Relaxed structures: Cmce Ba5Sb4(001) on Fm-3m SrSe(100)

1 cell of Ba5Sb4(001) on 4 of SrSe(100), with [010] along [011]; the film is strained by −0.7% and −2.5% in the plane and +1.3% along its normal. The learned potential PET-MAD placed the film on the substrate, for up to three pairs of terminations. DFT then relaxed up to 6 Å on each side of the interface, with the rest of the substrate held and the rest of the film rigid, and the same atoms of each slab alone.

The interface (25 Ba, 20 Sb, 24 Se and 24 Sr atoms), relaxed in r2SCAN+rVV10:
93
Lattice="-8.8405 0 0 -4.4203 -8.8405 0 0 0 53.76" pbc="T T F"
Se -8.84 -8.836 7.19
Se -4.42 -8.836 7.19
Se -8.84 -4.416 7.19
Se -4.42 -4.416 7.19
Sr -11.049 -6.627 7.272
Sr -6.629 -6.627 7.272
Sr -6.629 -2.206 7.272
Sr -2.209 -2.206 7.272
Sr -13.256 -8.836 10.309
Sr -8.835 -8.836 10.309
Se -11.05 -6.627 10.335
Se -6.63 -6.627 10.335
Sr -8.835 -4.415 10.309
Sr -4.415 -4.415 10.309
Se -6.63 -2.207 10.335
Se -2.21 -2.207 10.335
Sr -11.051 -6.63 13.445
Sr -6.63 -6.63 13.445
Se -8.841 -4.42 13.445
Se -4.42 -4.42 13.445
Sr -6.63 -2.21 13.445
Sr -2.21 -2.21 13.445
Se -4.42 0 13.445
Se 0 0 13.445
Se -11.051 -6.63 16.571
Se -6.63 -6.63 16.571
Sr -8.841 -4.42 16.571
Sr -4.42 -4.42 16.571
Se -6.63 -2.21 16.571
Se -2.21 -2.21 16.571
Sr -4.42 0 16.571
Sr 0 0 16.571
Se -13.252 -8.833 19.672
Sr -6.633 -6.659 19.68
Sr -11.059 -6.613 19.672
Se -8.833 -4.44 19.67
Se -4.436 -4.396 19.711
Sr -6.66 -2.216 19.673
Se -4.437 -0.032 19.71
Sr -2.186 -2.214 19.767
Se -6.642 -6.747 22.742
Se -11.065 -6.538 22.729
Sr -13.174 -8.751 22.78
Sr -8.755 -4.535 22.763
Sr -4.562 -4.327 22.804
Se -6.766 -2.223 22.79
Sr -4.571 -0.1 22.794
Se -2.076 -2.218 22.963
Ba -6.906 -8.403 25.648
Ba -11.33 -5.024 25.66
Sb -4.777 -2.286 25.963
Ba -8.181 -2.288 26.405
Sb -3.937 -7.759 26.738
Sb -8.36 -5.666 26.744
Sb -2.725 -2.291 27.973
Ba -9.831 -8.579 28.416
Ba -5.413 -4.845 28.417
Ba -5.256 -8.613 29.885
Ba -9.673 -4.815 29.888
Sb -7.194 -2.294 30.334
Sb -8.176 -7.612 31.394
Sb -3.756 -5.819 31.388
Ba -3.757 -2.294 31.389
Sb -9.16 -2.291 32.447
Ba -11.092 -8.553 32.942
Ba -6.671 -4.875 32.94
Ba -6.67 -8.555 34.45
Ba -11.088 -4.878 34.445
Sb -4.735 -2.295 34.944
Sb -12.594 -7.608 35.997
Sb -8.172 -5.824 36.004
Ba -8.172 -2.297 36.001
Sb -2.768 -2.299 37.058
Ba -9.679 -8.553 37.55
Ba -5.254 -4.879 37.551
Ba -5.261 -8.551 39.061
Ba -9.676 -4.878 39.068
Sb -7.194 -2.294 39.556
Sb -8.176 -7.612 40.617
Sb -3.756 -5.819 40.61
Ba -3.757 -2.294 40.612
Sb -9.16 -2.291 41.669
Ba -11.079 -8.587 42.128
Ba -6.657 -4.841 42.127
Ba -6.577 -8.561 43.621
Ba -10.998 -4.87 43.617
Sb -4.817 -2.291 44.066
Sb -12.413 -7.693 45.237
Sb -7.992 -5.726 45.246
Ba -8.273 -2.29 45.26
Sb -2.831 -2.294 46.142
Ba -9.428 -8.397 46.558
Ba -5.011 -5.021 46.567

The strained slab of Cmce Ba5Sb4(001) alone (25 Ba and 20 Sb atoms), relaxed in r2SCAN+rVV10:
45
Lattice="-8.8405 0 0 -4.4203 -8.8405 0 0 0 34.56" pbc="T T F"
Ba -6.945 -8.41 6.732
Ba -2.524 -5.026 6.73
Sb -4.687 -2.297 7.192
Sb -3.953 -7.709 8.025
Sb -8.377 -5.73 8.028
Ba -8.112 -2.301 7.976
Sb -2.677 -2.302 9.221
Ba -9.789 -8.561 9.648
Ba -5.367 -4.882 9.649
Ba -5.275 -8.596 11.151
Ba -9.693 -4.851 11.152
Sb -7.205 -2.304 11.609
Sb -8.186 -7.622 12.67
Sb -3.766 -5.829 12.663
Ba -3.767 -2.304 12.665
Sb -9.17 -2.301 13.722
Ba -11.103 -8.563 14.217
Ba -6.682 -4.886 14.215
Ba -6.68 -8.565 15.725
Ba -11.099 -4.888 15.72
Sb -4.745 -2.305 16.22
Sb -12.605 -7.618 17.273
Sb -8.183 -5.834 17.279
Ba -8.182 -2.307 17.277
Sb -2.779 -2.309 18.334
Ba -9.689 -8.563 18.826
Ba -5.265 -4.89 18.826
Ba -5.271 -8.561 20.337
Ba -9.686 -4.888 20.343
Sb -7.205 -2.304 20.832
Sb -8.186 -7.622 21.892
Sb -3.766 -5.829 21.886
Ba -3.767 -2.304 21.887
Sb -9.17 -2.301 22.945
Ba -11.09 -8.598 23.404
Ba -6.668 -4.852 23.403
Ba -6.587 -8.572 24.897
Ba -11.008 -4.88 24.893
Sb -4.827 -2.301 25.341
Sb -12.423 -7.703 26.513
Sb -8.003 -5.736 26.521
Ba -8.284 -2.3 26.536
Sb -2.842 -2.305 27.417
Ba -9.439 -8.408 27.834
Ba -5.021 -5.032 27.843
